Relaxed structures from a DFT study of atomic B adsorbed on Rh(111)

They can include metastable forms and reference structures, such as a clean host or a free molecule. Learned potentials proposed many of the starting structures, and made any amorphous part.

A slab (BRh64), relaxed in rev-vdW-DF2 with the first 32 atoms held:
65
Lattice="10.7803 0 0 -5.3901 9.336 0 0 0 20" pbc="T T F"
Rh 0 1.556 6
Rh 2.695 1.556 6
Rh 5.39 1.556 6
Rh 8.085 1.556 6
Rh -1.347 3.89 6
Rh 1.347 3.89 6
Rh 4.043 3.89 6
Rh 6.738 3.89 6
Rh -2.695 6.224 6
Rh 0 6.224 6
Rh 2.695 6.224 6
Rh 5.39 6.224 6
Rh -4.043 8.558 6
Rh -1.348 8.558 6
Rh 1.348 8.558 6
Rh 4.043 8.558 6
Rh 1.347 0.778 8.2
Rh 4.043 0.778 8.2
Rh 6.738 0.778 8.2
Rh 9.433 0.778 8.2
Rh 0 3.112 8.2
Rh 2.695 3.112 8.2
Rh 5.39 3.112 8.2
Rh 8.085 3.112 8.2
Rh -1.347 5.446 8.2
Rh 1.347 5.446 8.2
Rh 4.043 5.446 8.2
Rh 6.738 5.446 8.2
Rh -2.695 7.78 8.2
Rh 0 7.78 8.2
Rh 2.695 7.78 8.2
Rh 5.39 7.78 8.2
Rh 2.693 0.001 10.367
Rh 5.395 0.004 10.366
Rh 8.082 0.003 10.38
Rh 10.773 0.003 10.366
Rh 1.341 2.333 10.366
Rh 4.046 2.332 10.365
Rh 6.736 2.327 10.366
Rh 9.432 2.326 10.369
Rh -0.003 4.67 10.365
Rh 2.693 4.673 10.365
Rh 5.388 4.668 10.366
Rh 8.084 4.667 10.367
Rh -1.348 7.002 10.366
Rh 1.355 7.006 10.369
Rh 4.036 7.006 10.367
Rh 6.735 7.003 10.366
Rh 0.026 1.575 12.532
Rh 2.69 1.561 12.531
Rh 5.353 1.579 12.531
Rh -1.342 3.906 12.538
Rh 1.347 3.892 12.53
Rh 4.037 3.895 12.531
Rh 6.728 3.908 12.539
Rh -2.695 6.226 12.53
Rh -0.01 6.215 12.538
Rh 2.693 6.193 12.532
Rh 5.395 6.209 12.54
Rh -4.026 8.564 12.539
Rh -1.365 8.559 12.539
Rh 8.078 1.657 12.591
Rh 1.259 8.514 12.59
Rh 4.136 8.505 12.592
B 8.089 -0.001 13.652

A slab (BRh64), relaxed in rev-vdW-DF2 with the first 32 atoms held:
65
Lattice="10.7803 0 0 -5.3901 9.336 0 0 0 20" pbc="T T F"
Rh 0 1.556 6
Rh 2.695 1.556 6
Rh 5.39 1.556 6
Rh 8.085 1.556 6
Rh -1.347 3.89 6
Rh 1.347 3.89 6
Rh 4.043 3.89 6
Rh 6.738 3.89 6
Rh -2.695 6.224 6
Rh 0 6.224 6
Rh 2.695 6.224 6
Rh 5.39 6.224 6
Rh -4.043 8.558 6
Rh -1.348 8.558 6
Rh 1.348 8.558 6
Rh 4.043 8.558 6
Rh 1.347 0.778 8.2
Rh 4.043 0.778 8.2
Rh 6.738 0.778 8.2
Rh 9.433 0.778 8.2
Rh 0 3.112 8.2
Rh 2.695 3.112 8.2
Rh 5.39 3.112 8.2
Rh 8.085 3.112 8.2
Rh -1.347 5.446 8.2
Rh 1.347 5.446 8.2
Rh 4.043 5.446 8.2
Rh 6.738 5.446 8.2
Rh -2.695 7.78 8.2
Rh 0 7.78 8.2
Rh 2.695 7.78 8.2
Rh 5.39 7.78 8.2
Rh 5.386 0.003 10.364
Rh 8.079 0.002 10.364
Rh 1.341 2.338 10.359
Rh 4.042 2.342 10.368
Rh 6.733 2.333 10.353
Rh 9.423 2.34 10.366
Rh -0.01 4.673 10.366
Rh 2.696 4.671 10.365
Rh 5.392 4.675 10.381
Rh 8.076 4.673 10.378
Rh -1.349 7.007 10.353
Rh 1.343 7.006 10.364
Rh 4.032 7.008 10.35
Rh 6.732 6.997 10.381
Rh -2.702 9.333 10.368
Rh 5.388 9.334 10.365
Rh -0.006 1.559 12.526
Rh 2.687 1.56 12.527
Rh 5.38 1.558 12.528
Rh 8.079 1.557 12.531
Rh -1.325 3.877 12.543
Rh 1.342 3.894 12.526
Rh 4.004 3.881 12.541
Rh -0.004 6.229 12.531
Rh 2.678 6.228 12.53
Rh -4.053 8.596 12.541
Rh -1.354 8.565 12.528
Rh 1.336 8.565 12.529
Rh 4.031 8.57 12.53
Rh 6.736 3.818 12.627
Rh -2.633 6.261 12.627
Rh 5.303 6.274 12.636
B 6.722 5.455 13.727
